Relaxed structures from a DFT study of interstitial O in amorphous In-Ga oxide (In:Ga = 2:1)

They can include metastable forms and reference structures, such as a clean host or a free molecule. Learned potentials proposed many of the starting structures, and made any amorphous part.

A periodic cell (Ga24In48O109), relaxed in r2SCAN:
181
Lattice="13.2815 0 0 0 13.2815 0 0 0 13.2815" pbc="T T T"
O 3.285 0.628 0.149
O 8.275 4.948 0.19
In 10.012 6.227 0.218
O 12.575 9.267 0.156
In 0.154 11.166 0.246
Ga 7.108 11.986 0.161
In 8.621 1.48 0.299
Ga 1.74 1.678 0.276
O 5.442 3.917 0.259
In 3.673 11.989 0.328
O 8.855 12.662 0.334
In 3.401 8.766 0.39
In 12.023 0.826 0.529
In 4.925 1.882 0.518
Ga 12.678 4.168 0.63
In 3.235 4.908 0.592
O 6.822 7.827 0.637
O 4.346 6.717 0.729
O 0.079 2.424 0.777
O 2.196 10.649 0.871
O 2.884 2.909 1.232
O 11.881 6.802 1.229
O 5.524 12.018 1.165
O 10.443 1.831 1.349
Ga 6.977 4.314 1.31
In 8.564 8.732 1.434
O 11.74 12.315 1.594
O 7.706 10.685 1.684
O 7.633 2.621 1.762
O 0.798 7.573 1.984
In 12.061 8.764 2.116
O 4.49 9.282 2.074
In 9.598 11.767 2.138
O 9.504 6.908 2.209
O 12.015 4.308 2.347
O 2.159 8.073 2.318
In 5.568 7.392 2.397
O 2.612 5.115 2.543
O 10.185 9.704 2.537
O 5.117 1.464 2.552
O 0.044 10.478 2.557
O 6.587 5.478 2.683
In 5.833 10.76 2.808
In 2.118 10.19 2.937
In 10.747 2.843 3.118
O 8.833 0.144 3.21
In 7.064 1.221 3.231
Ga 2.751 3.291 3.176
In 11.365 5.999 3.34
Ga 12.417 11.927 3.345
O 2.342 1.347 3.44
O 7.215 8.267 3.413
Ga 2.635 6.636 3.509
O 3.638 11.497 3.623
In 4.045 0.219 3.795
In 8.242 6.338 3.758
O 9.643 4.676 3.884
O 6.213 12.651 3.999
O 12.292 1.675 4.074
O 4.356 6.957 4.065
O 11.885 7.933 4.07
O 10.753 11.682 4.148
O 1.242 3.424 4.291
O 4.228 3.711 4.323
O 0.483 12.595 4.386
Ga 0.83 1.479 4.479
O 1.385 6.528 4.819
O 5.819 10.135 4.821
O 6.958 2.476 4.89
In 10.55 9.519 4.892
O 9.968 2.208 5.03
O 1.91 9.736 4.952
In 9.689 0.037 5.076
Ga 7.348 8.928 5.188
O 12.266 5.245 5.266
In 5.146 5.443 5.282
O 9.056 7.838 5.289
Ga 5.186 2.556 5.407
Ga 0.799 4.818 5.356
In 8.552 3.727 5.512
O 7.26 5.508 5.527
O 8.251 10.6 5.489
In 0.279 8.184 5.574
O 12.651 10.073 5.557
Ga 6.74 11.816 5.551
O 4.508 0.912 5.721
In 3.783 10.673 5.657
Ga 0.767 11.228 5.674
Ga 11.828 1.893 5.912
O 0.451 1.531 6.331
O 11.154 0.284 6.496
O 8.141 12.886 6.523
O 2.231 11.929 6.577
O 3.815 6.039 6.789
O 6.824 8.204 6.838
O 5.109 3.69 6.866
Ga 11.51 5.71 6.881
O 4.128 9.164 6.941
O 5.384 11.704 6.879
O 9.766 5.087 6.964
O 11.923 7.565 6.96
O 10.347 10.01 6.961
O 1.302 4.446 7.087
O 11.677 3.213 7.245
In 8.369 6.772 7.184
Ga 8.925 11.114 7.296
Ga 3.251 7.664 7.399
O 1.438 7.941 7.396
O 8.364 2.848 7.527
In 1.297 0.195 7.741
In 4.75 0.211 7.761
In 3.267 4.343 7.929
In 5.855 9.673 8.015
O 3.012 1.268 8.15
Ga 10.948 8.756 8.117
O 13.132 11.924 8.055
Ga 10.03 3.437 8.154
In 8.371 0.766 8.38
In 0.133 3.326 8.491
In 6.524 3.604 8.475
O 7.642 10.619 8.501
In 11.527 13.233 8.497
O 6.269 1.418 8.554
O 12.267 5.521 8.599
O 7.294 5.604 8.576
O 9.61 7.647 8.722
O 9.723 12.213 8.661
In 0.142 7.251 8.869
O 10.275 1.618 9.015
O 4.079 7.577 9.098
O 13.226 1.176 9.235
O 12.385 9.082 9.282
O 2.101 3.402 9.432
O 4.78 4.574 9.429
In 5.784 6.555 9.567
O 4.969 10.432 9.68
In 0.398 10.793 9.698
O 9.982 4.095 9.864
O 2.261 9.989 9.939
O 4.419 13.086 9.986
O 1.54 6.394 10.113
In 2.994 1.484 10.248
O 7.9 0.057 10.308
O 6.782 8.377 10.311
Ga 3.477 11.435 10.33
In 8.45 11.377 10.314
O 1.734 12.689 10.34
O 12.734 3.754 10.523
O 9.82 9.851 10.517
O 6.786 3.255 10.616
In 11.392 5.489 10.649
In 2.796 8.035 10.633
In 8.782 8.032 10.717
In 6.196 1.064 10.812
In 10.967 2.436 10.902
In 1.448 4.463 11.141
Ga 0.397 0.515 11.176
Ga 5.686 9.788 11.246
Ga 5.058 4.085 11.323
O 9.432 6.168 11.337
In 8.33 4.361 11.442
O 12.259 7.275 11.351
O 4.533 2.246 11.466
O 6.162 5.732 11.507
O 12.671 11.055 11.489
O 11.896 0.777 11.689
O 1.516 2 11.686
In 11.448 9.267 11.664
O 3.395 4.842 11.84
O 9.199 2.486 11.933
O 4.671 8.323 11.926
O 7.063 10.868 11.92
O 4.077 10.834 12.011
O 1.907 8.102 12.48
O 11.317 4.64 12.724
Ga 5.74 6.985 12.745
O 6.572 0.707 12.915
O 9.664 8.353 12.873
In 0.195 7.154 13.128
O 0.89 5.094 13.154
O 0.655 13.195 13.182

A periodic cell (Ga24In48O109), relaxed in HSE06:
181
Lattice="13.2815 0 0 0 13.2815 0 0 0 13.2815" pbc="T T T"
O 3.288 0.625 0.198
O 8.285 4.934 0.176
In 10.011 6.233 0.214
O 12.571 9.273 0.175
In 0.163 11.156 0.241
Ga 7.102 11.987 0.152
In 8.641 1.475 0.305
Ga 1.749 1.685 0.272
O 5.441 3.89 0.264
In 3.676 11.986 0.301
In 3.388 8.729 0.424
O 8.836 12.669 0.364
In 12.03 0.821 0.528
In 4.943 1.859 0.521
Ga 12.675 4.168 0.619
In 3.275 4.885 0.6
O 6.82 7.828 0.647
O 4.353 6.71 0.73
O 0.077 2.421 0.755
O 2.213 10.644 0.86
O 5.518 11.989 1.148
O 2.881 2.908 1.247
O 11.874 6.814 1.237
Ga 6.986 4.303 1.296
O 10.457 1.814 1.373
In 8.563 8.726 1.441
O 11.725 12.319 1.593
O 7.626 2.601 1.742
O 7.707 10.673 1.692
O 0.809 7.588 1.986
In 12.061 8.767 2.122
O 4.488 9.271 2.083
O 9.496 6.903 2.207
In 9.586 11.763 2.151
O 12.008 4.314 2.336
O 2.135 8.068 2.327
In 5.578 7.381 2.396
O 5.134 1.444 2.547
O 2.624 5.114 2.534
O 10.187 9.705 2.541
O 0.055 10.483 2.543
O 6.612 5.479 2.656
In 5.828 10.758 2.8
In 2.13 10.2 2.92
In 10.769 2.848 3.124
O 8.821 0.126 3.233
In 7.072 1.222 3.236
Ga 2.763 3.298 3.187
In 11.362 6.001 3.33
Ga 12.407 11.921 3.327
O 7.209 8.25 3.423
O 2.362 1.362 3.483
Ga 2.639 6.628 3.506
O 3.627 11.512 3.635
In 4.057 0.225 3.798
In 8.242 6.335 3.754
O 9.652 4.684 3.892
O 6.213 12.65 3.992
O 12.312 1.718 4.097
O 4.363 6.929 4.051
O 11.882 7.928 4.061
O 10.753 11.679 4.15
O 1.268 3.441 4.316
O 4.25 3.721 4.324
O 0.465 12.593 4.366
Ga 0.844 1.506 4.499
O 1.388 6.529 4.815
O 5.811 10.142 4.809
O 6.97 2.487 4.881
In 10.561 9.509 4.889
O 1.919 9.737 4.923
O 9.972 2.212 5.02
In 9.698 0.041 5.078
Ga 7.344 8.932 5.184
O 12.273 5.253 5.273
In 5.146 5.447 5.297
O 9.048 7.843 5.289
Ga 5.202 2.568 5.408
Ga 0.801 4.828 5.373
In 8.561 3.731 5.51
O 7.256 5.505 5.513
O 12.665 10.057 5.549
O 8.229 10.603 5.504
Ga 6.736 11.819 5.54
In 0.281 8.177 5.567
Ga 0.779 11.218 5.618
O 4.532 0.923 5.716
In 3.775 10.673 5.653
Ga 11.834 1.901 5.923
O 0.452 1.516 6.342
O 11.149 0.299 6.498
O 8.151 12.888 6.52
O 2.203 11.911 6.572
O 3.82 6.042 6.797
O 6.819 8.222 6.835
O 5.106 3.69 6.873
Ga 11.506 5.709 6.884
O 11.924 7.561 6.94
O 4.121 9.173 6.945
O 10.345 10.006 6.945
O 5.377 11.72 6.867
O 9.762 5.094 6.97
O 1.304 4.442 7.103
In 8.357 6.783 7.176
O 11.682 3.217 7.259
Ga 8.925 11.11 7.292
Ga 3.26 7.668 7.413
O 1.444 7.92 7.379
O 8.365 2.86 7.528
In 1.28 0.171 7.748
In 4.752 0.235 7.752
In 3.273 4.352 7.935
In 5.855 9.71 7.982
O 2.99 1.241 8.148
Ga 10.955 8.747 8.094
O 13.11 11.935 8.116
Ga 10.029 3.443 8.156
In 8.367 0.768 8.366
O 6.272 1.433 8.546
In 0.144 3.312 8.5
In 6.525 3.618 8.478
O 7.256 5.626 8.546
O 7.646 10.611 8.5
In 11.515 13.238 8.492
O 12.251 5.55 8.61
O 9.588 7.676 8.7
O 9.722 12.208 8.656
In 0.151 7.249 8.846
O 10.264 1.613 9.009
O 4.053 7.55 9.123
O 13.217 1.187 9.229
O 12.39 9.059 9.258
O 2.107 3.415 9.437
O 4.783 4.57 9.43
In 5.775 6.559 9.583
O 4.958 10.402 9.661
In 0.374 10.772 9.716
O 10.004 4.083 9.872
O 2.245 9.996 9.942
O 4.42 13.087 9.945
O 1.515 6.431 10.14
In 2.998 1.485 10.233
O 7.883 0.046 10.275
Ga 3.477 11.444 10.297
In 8.448 11.374 10.301
O 1.733 12.693 10.335
O 6.778 8.35 10.374
O 12.744 3.765 10.518
O 6.803 3.272 10.616
In 2.784 8.063 10.649
O 9.801 9.848 10.566
In 11.399 5.492 10.663
In 8.783 8.023 10.703
In 6.202 1.065 10.799
In 10.981 2.421 10.881
In 1.45 4.493 11.134
Ga 0.41 0.515 11.179
Ga 5.678 9.805 11.241
Ga 5.057 4.08 11.32
O 9.426 6.163 11.32
O 4.547 2.232 11.438
O 12.224 7.282 11.391
In 8.366 4.334 11.45
O 6.115 5.741 11.515
O 12.663 11.016 11.501
O 11.913 0.787 11.692
O 1.538 1.977 11.683
In 11.419 9.256 11.71
O 9.234 2.469 11.944
O 3.384 4.798 11.857
O 7.059 10.886 11.904
O 4.652 8.363 11.955
O 4.093 10.889 11.968
O 1.905 8.096 12.497
O 11.31 4.656 12.727
Ga 5.738 7.018 12.737
O 6.571 0.702 12.897
O 9.656 8.336 12.891
O 0.87 5.102 13.138
In 0.186 7.154 13.137
O 0.649 13.179 13.183

A periodic cell (Ga24In48O108), relaxed in r2SCAN:
180
Lattice="13.2815 0 0 0 13.2815 0 0 0 13.2815" pbc="T T T"
Ga 7.09 11.995 0.149
O 3.265 0.58 0.154
O 8.278 4.914 0.194
In 9.995 6.214 0.234
O 12.607 9.229 0.158
In 0.165 11.151 0.247
In 8.607 1.484 0.285
Ga 1.73 1.646 0.267
O 5.429 3.878 0.264
O 8.842 12.668 0.32
In 3.666 11.93 0.359
In 12.005 0.816 0.516
In 4.902 1.838 0.513
In 3.275 8.611 0.533
In 3.259 4.864 0.592
O 6.866 7.757 0.615
Ga 12.697 4.169 0.654
O 4.364 6.669 0.728
O 0.066 2.417 0.759
O 2.175 10.62 0.876
O 2.868 2.879 1.225
O 5.522 12.061 1.176
O 10.428 1.817 1.344
Ga 6.963 4.293 1.306
O 12.143 6.83 1.372
In 8.541 8.735 1.428
O 11.728 12.3 1.584
O 7.692 10.689 1.661
O 7.625 2.603 1.765
O 4.583 9.266 2
In 11.959 8.794 2.095
In 9.576 11.778 2.127
O 9.604 6.911 2.209
O 11.985 4.296 2.346
O 2.008 8.059 2.259
In 5.585 7.377 2.386
O 2.547 5.111 2.511
O 10.13 9.715 2.539
O 5.085 1.451 2.555
O 13.277 10.439 2.565
O 6.615 5.47 2.677
In 5.821 10.76 2.793
In 2.073 10.062 2.939
In 10.716 2.833 3.112
O 8.808 0.135 3.21
In 7.032 1.2 3.222
Ga 2.716 3.294 3.162
Ga 12.402 11.917 3.338
O 2.311 1.341 3.431
In 11.409 5.994 3.375
Ga 2.567 6.709 3.39
O 7.25 8.25 3.389
O 3.601 11.448 3.592
In 8.272 6.333 3.741
In 3.998 0.183 3.766
O 9.643 4.675 3.892
O 4.312 6.939 4.004
O 6.186 12.635 3.995
O 12.265 1.675 4.069
O 11.908 7.96 4.059
O 10.739 11.675 4.143
O 1.218 3.421 4.288
O 4.204 3.715 4.291
O 0.458 12.593 4.382
Ga 0.804 1.476 4.474
O 1.358 6.536 4.769
O 5.819 10.114 4.806
O 6.929 2.466 4.873
In 10.56 9.525 4.913
O 9.938 2.203 5.026
O 1.884 9.735 4.983
In 9.67 0.029 5.07
In 5.107 5.455 5.241
Ga 7.354 8.922 5.171
Ga 0.81 4.834 5.342
O 12.265 5.245 5.274
O 9.063 7.834 5.283
Ga 5.152 2.553 5.37
In 8.514 3.724 5.493
O 7.237 5.515 5.507
O 8.245 10.597 5.486
Ga 6.724 11.8 5.539
In 0.283 8.189 5.582
O 12.637 10.076 5.593
In 3.765 10.664 5.637
O 4.473 0.906 5.683
Ga 0.753 11.237 5.677
Ga 11.805 1.895 5.906
O 0.423 1.532 6.325
O 11.136 0.28 6.484
O 8.121 12.875 6.518
O 2.223 11.946 6.571
O 5.084 3.676 6.839
O 3.812 6.033 6.786
O 6.819 8.208 6.824
Ga 11.498 5.707 6.883
O 4.107 9.153 6.928
O 5.363 11.699 6.861
O 9.75 5.092 6.958
O 11.909 7.56 6.96
O 10.328 10.007 6.973
O 1.289 4.451 7.077
O 11.653 3.218 7.236
In 8.347 6.764 7.171
Ga 8.903 11.107 7.298
Ga 3.239 7.652 7.401
O 1.425 7.917 7.405
O 8.335 2.853 7.507
In 1.277 0.206 7.739
In 4.717 0.226 7.717
In 3.253 4.318 7.903
In 5.833 9.678 7.99
O 2.987 1.308 8.118
Ga 9.998 3.444 8.131
Ga 10.937 8.746 8.114
O 13.118 11.927 8.051
In 8.34 0.763 8.36
O 6.246 1.416 8.529
In 0.106 3.341 8.485
In 6.497 3.6 8.453
O 7.626 10.596 8.503
In 11.503 13.222 8.48
O 12.258 5.514 8.6
O 7.272 5.602 8.571
O 9.591 7.643 8.718
O 9.701 12.202 8.664
In 0.128 7.251 8.885
O 10.24 1.611 8.979
O 4.049 7.563 9.107
O 13.184 1.19 9.224
O 12.369 9.091 9.277
O 2.066 3.411 9.425
O 4.758 4.555 9.413
In 5.757 6.543 9.564
O 4.951 10.404 9.664
In 0.382 10.798 9.695
O 9.954 4.086 9.85
O 2.245 10 9.947
O 4.395 13.094 9.913
In 2.971 1.489 10.222
O 1.506 6.41 10.159
O 7.878 0.058 10.293
In 8.419 11.373 10.313
Ga 3.472 11.451 10.293
O 1.706 12.709 10.3
O 6.743 8.344 10.383
O 12.696 3.749 10.538
O 6.768 3.244 10.603
In 11.354 5.477 10.637
O 9.779 9.841 10.557
In 8.757 8.018 10.701
In 2.79 8.056 10.656
In 6.165 1.051 10.787
In 10.945 2.398 10.848
In 1.433 4.453 11.144
Ga 0.377 0.521 11.161
Ga 5.039 4.067 11.308
O 9.402 6.164 11.342
O 12.207 7.282 11.306
Ga 5.633 9.809 11.27
In 8.301 4.357 11.436
O 4.51 2.226 11.451
O 6.126 5.718 11.505
O 12.66 11.039 11.499
O 11.873 0.759 11.673
O 1.504 1.994 11.678
In 11.431 9.276 11.67
O 3.382 4.816 11.836
O 9.22 2.51 11.941
O 7.046 10.866 11.92
O 4.604 8.359 11.981
O 4.111 10.935 11.959
O 1.847 8.085 12.479
Ga 5.72 7.016 12.715
O 11.358 4.761 12.768
O 6.566 0.71 12.891
O 9.729 8.328 12.926
In 0.144 7.118 13.034
O 0.893 5.094 13.156
O 0.631 13.19 13.168

A periodic cell (Ga24In48O109, charge -1, net moment 1 μB), relaxed in r2SCAN:
181
Lattice="13.2815 0 0 0 13.2815 0 0 0 13.2815" pbc="T T T"
O 10.062 8.411 0.095
O 5.638 3.789 0.214
Ga 7.043 12.08 0.178
O 8.401 4.83 0.269
In 10.002 6.211 0.282
In 8.673 1.475 0.378
Ga 1.814 1.961 0.361
O 8.81 12.653 0.352
In 12.094 0.539 0.511
O 3.107 0.669 0.473
In 4.886 1.854 0.628
Ga 12.53 3.93 0.638
In 2.875 5.228 0.613
O 7.049 7.579 0.611
In 3.524 12.007 0.73
O 2.179 10.413 0.85
O 0.061 2.215 0.899
O 4.461 6.615 0.85
In 3.292 8.576 0.916
O 12.113 6.781 1.193
O 5.511 12.118 1.19
O 10.571 1.844 1.258
O 2.926 3.18 1.299
Ga 7.051 4.233 1.355
In 8.465 8.74 1.566
In 11.72 8.752 1.734
O 7.631 10.697 1.742
O 11.444 12.367 1.773
O 7.696 2.557 1.889
O 4.941 9.165 1.928
In 9.448 11.775 2.216
O 11.928 4.231 2.334
O 9.631 6.843 2.286
O 13.003 10.198 2.447
In 5.673 7.245 2.476
O 4.978 1.452 2.697
O 2.535 5.377 2.654
O 6.713 5.4 2.727
O 2.159 8.302 2.689
O 10.041 9.684 2.653
In 5.728 10.826 2.836
In 1.705 10.359 3.045
O 3.459 11.616 3.014
In 10.697 2.723 3.124
Ga 2.816 3.52 3.211
O 8.722 0.141 3.3
In 6.927 1.148 3.284
In 11.426 5.942 3.348
Ga 12.237 11.675 3.288
O 2.332 1.563 3.538
O 7.265 8.206 3.469
Ga 2.674 6.878 3.69
In 8.328 6.276 3.815
O 9.678 4.589 3.948
O 11.909 7.879 3.897
In 3.788 0.16 4.003
O 0.523 12.226 4.041
O 6.053 12.601 4.109
O 12.33 1.74 4.151
O 4.451 7.002 4.205
O 10.613 11.617 4.235
O 1.262 3.69 4.3
O 4.23 3.896 4.398
Ga 0.845 1.868 4.516
In 10.514 9.415 4.814
O 6.951 2.469 4.897
O 5.591 10.094 4.854
O 9.975 2.1 5.07
O 1.521 6.676 5.139
In 9.648 13.248 5.15
Ga 7.204 8.886 5.223
O 1.857 9.809 5.151
O 12.314 5.298 5.303
O 9.031 7.789 5.33
Ga 5.189 2.655 5.363
O 12.539 10.049 5.384
In 8.562 3.646 5.522
Ga 0.84 4.963 5.503
In 5.121 5.573 5.535
In 0.163 8.226 5.464
O 7.256 5.454 5.561
O 8.046 10.535 5.566
Ga 6.613 11.772 5.648
Ga 0.666 11.302 5.663
O 4.541 1.025 5.764
In 3.738 10.594 5.859
O 2.481 12.309 5.942
Ga 11.818 1.794 5.973
O 0.501 1.564 6.343
O 11.168 0.186 6.568
O 8.111 12.819 6.592
O 6.674 8.098 6.819
O 5.138 3.748 6.89
Ga 11.474 5.721 6.887
O 11.897 7.572 6.857
O 10.282 10.014 6.888
O 9.76 5.037 6.968
O 5.336 11.707 7.01
O 3.768 6.096 7.082
In 8.266 6.667 7.104
O 11.692 3.186 7.241
O 1.299 4.41 7.179
O 4.019 9.146 7.254
Ga 8.841 11.057 7.319
O 0.119 11.765 7.411
O 8.394 2.802 7.521
In 1.547 0.136 7.586
Ga 3.048 7.687 7.697
In 4.825 0.321 7.779
O 1.292 8.291 7.874
In 3.263 4.173 7.963
Ga 10.903 8.713 7.962
Ga 10.049 3.367 8.141
O 3.09 1.429 8.188
In 5.822 9.499 8.27
In 8.448 0.703 8.432
In 0.142 3.085 8.472
In 6.562 3.573 8.529
O 9.574 7.575 8.534
In 11.65 12.89 8.521
O 6.395 1.447 8.572
O 7.215 5.608 8.629
O 12.172 5.578 8.615
O 7.595 10.513 8.554
O 9.702 12.079 8.714
O 2.392 11.716 8.854
O 10.359 1.515 8.971
O 0.069 0.947 9.106
In 0.629 10.437 9.055
In 13.27 7.244 9.16
O 12.164 9.098 9.286
O 3.731 7.416 9.419
O 2.016 3.389 9.475
O 4.715 4.4 9.507
In 5.514 6.381 9.553
O 4.793 10.393 9.848
O 9.809 4.024 9.852
O 4.619 0.012 9.966
O 6.51 8.225 9.969
O 12.638 11.778 10.149
In 2.968 1.584 10.347
In 8.463 7.776 10.27
Ga 3.598 11.779 10.305
O 7.913 0.02 10.365
O 12.592 3.612 10.431
In 8.322 11.313 10.361
In 11.249 5.324 10.586
O 1.171 6.369 10.637
O 6.743 3.279 10.683
O 9.43 9.599 10.714
O 2.005 12.943 10.715
O 1.519 9.599 10.833
In 6.25 1.136 10.892
In 10.855 2.307 10.876
Ga 0.128 0.019 10.981
In 2.689 7.829 11.095
In 1.357 4.263 11.236
O 11.993 7.166 11.175
O 9.309 6.246 11.377
In 8.277 4.346 11.529
O 6.067 5.786 11.544
O 4.504 2.226 11.629
Ga 5.031 4.067 11.555
In 11.151 9.046 11.596
Ga 5.311 10.07 11.573
O 11.867 0.79 11.727
O 1.558 2.194 11.838
O 9.115 2.438 11.934
O 3.339 4.883 11.911
O 6.914 10.892 11.988
O 3.902 11.239 12.085
O 4.577 8.467 12.19
In 0.838 10.649 12.539
O 11.281 4.656 12.71
In 0.047 6.916 12.798
Ga 5.718 7.058 12.801
O 0.412 12.624 12.819
O 6.578 0.75 12.98
O 2.038 7.411 13.046
O 12.694 9.213 12.953
O 0.736 4.884 13.219

A periodic cell (Ga24In48O108), relaxed in r2SCAN:
180
Lattice="13.2815 0 0 0 13.2815 0 0 0 13.2815" pbc="T T T"
O 10.373 8.473 0.041
Ga 7.004 12.035 0.14
O 5.613 3.873 0.165
O 8.379 4.8 0.157
In 9.796 6.361 0.189
O 8.781 12.716 0.327
In 8.632 1.532 0.383
Ga 1.856 2.025 0.488
In 4.909 1.943 0.607
In 3.004 5.342 0.621
In 3.53 8.764 0.649
O 3.132 0.722 0.743
In 11.938 0.851 0.714
Ga 12.619 4.149 0.718
O 4.729 6.59 0.83
O 2.369 10.566 0.836
O 0.075 2.356 0.907
O 5.28 11.982 0.88
O 2.974 3.287 1.308
Ga 7.034 4.296 1.289
O 10.442 2.044 1.426
In 8.492 8.848 1.486
O 12.561 6.99 1.591
In 11.804 8.922 1.726
O 5.227 9.107 1.716
O 7.6 10.81 1.669
O 7.623 2.63 1.848
O 11.53 12.492 1.788
O 9.717 6.901 2.222
In 9.477 11.866 2.175
O 12.069 4.347 2.434
O 2.463 8.355 2.493
O 2.53 5.433 2.638
O 6.792 5.521 2.618
In 5.581 7.26 2.622
O 10.035 9.798 2.57
O 13.056 10.374 2.567
O 5.068 1.597 2.658
In 5.628 10.883 2.668
In 1.807 10.312 2.884
Ga 2.797 3.595 3.228
O 8.764 0.234 3.269
In 6.993 1.265 3.313
In 10.769 2.935 3.267
In 11.538 6.129 3.324
O 7.331 8.207 3.335
O 2.292 1.588 3.441
Ga 12.307 11.87 3.37
O 3.565 11.48 3.481
In 3.841 0.25 3.647
Ga 2.633 6.963 3.632
In 8.394 6.328 3.76
O 6.108 12.664 3.941
O 9.68 4.67 4
O 11.852 8.058 4.003
O 12.381 1.891 4.243
O 10.622 11.705 4.199
O 4.291 4.002 4.318
O 4.389 7.057 4.29
O 0.434 12.584 4.277
O 1.373 3.629 4.455
Ga 0.911 1.73 4.624
O 5.726 10.094 4.701
In 10.529 9.552 4.811
O 6.909 2.479 5.007
O 1.415 6.745 4.994
O 1.794 9.825 4.986
In 9.662 0.07 5.117
O 9.97 2.199 5.15
Ga 7.284 8.907 5.112
Ga 5.109 2.725 5.329
O 12.286 5.278 5.3
O 9 7.831 5.305
Ga 0.829 5.027 5.441
Ga 6.677 11.749 5.427
O 7.237 5.502 5.522
In 0.151 8.332 5.543
O 12.538 10.175 5.478
O 8.144 10.569 5.471
O 4.351 1.093 5.569
In 8.527 3.713 5.569
In 5.107 5.617 5.599
In 3.707 10.648 5.558
Ga 0.672 11.37 5.7
Ga 11.886 1.856 6.041
O 2.355 12.159 6.261
O 11.206 0.221 6.486
O 0.541 1.526 6.497
O 8.135 12.852 6.554
O 6.66 8.156 6.729
O 11.823 7.555 6.835
O 5.388 11.716 6.794
O 4.986 3.743 6.921
Ga 11.466 5.727 6.892
O 10.286 10.029 6.899
O 9.743 5.032 7.024
O 3.756 6.23 7.082
In 8.254 6.723 7.095
O 3.98 9.316 7.101
O 1.304 4.646 7.174
O 11.687 3.197 7.329
Ga 8.856 11.098 7.262
In 4.779 0.309 7.431
O 8.315 2.792 7.612
O 13.242 11.69 7.58
Ga 3.093 7.852 7.669
O 1.272 8.307 7.716
In 1.439 13.277 7.825
Ga 10.837 8.665 7.948
In 5.838 9.681 7.973
In 3.177 4.482 8.133
Ga 10.004 3.375 8.187
In 8.357 0.716 8.424
In 11.577 12.871 8.385
O 3.169 0.909 8.517
In 6.439 3.543 8.517
In 0.101 3.561 8.492
O 7.166 5.576 8.497
O 7.638 10.537 8.495
O 6.162 1.333 8.608
O 12.231 5.561 8.639
O 9.454 7.643 8.585
O 9.703 12.096 8.714
O 10.334 1.481 8.954
In 0.619 10.227 9.01
In 0.145 7.247 9.241
O 12.112 8.986 9.242
O 3.99 7.693 9.336
O 2.112 11.666 9.255
O 2.014 3.198 9.396
O 13.203 0.486 9.45
O 4.733 4.55 9.544
In 5.685 6.517 9.534
O 5.094 10.6 9.685
O 9.963 3.991 9.913
O 1.601 5.955 9.996
O 6.667 8.389 10.092
Ga 3.615 11.519 10.208
O 7.822 0.012 10.322
In 8.359 11.314 10.338
In 2.955 1.497 10.501
O 12.655 3.571 10.538
In 8.636 7.94 10.501
O 6.813 3.209 10.612
O 1.389 8.882 10.551
In 11.36 5.348 10.714
In 11.013 2.136 10.835
O 9.623 9.733 10.803
O 12.762 11.079 10.8
In 6.157 1.085 10.92
In 2.869 7.339 11.024
O 4.207 13.091 11.036
Ga 13.239 12.885 11.111
In 1.462 4.21 11.244
O 12.35 7.139 11.197
Ga 5.653 9.668 11.187
O 9.429 6.229 11.31
In 8.386 4.266 11.427
Ga 5.109 4.162 11.516
O 6.234 5.77 11.474
In 11.532 9.267 11.482
O 4.527 2.356 11.587
O 3.44 10.542 11.785
O 11.887 0.578 11.945
O 1.675 2.226 11.947
O 3.417 5.077 11.867
O 6.915 10.865 11.901
O 9.327 2.412 11.968
O 4.79 8.296 12.094
In 1.233 10.348 12.194
O 1.358 12.495 12.218
Ga 6.004 7.013 12.818
O 11.364 4.942 12.87
O 6.563 0.79 12.999
In 0.125 7.053 13.036
O 2.205 7.399 13.001
O 12.976 9.218 13.044
In 3.457 12.203 13.126
O 0.835 4.974 13.175
O 7.631 7.685 13.272
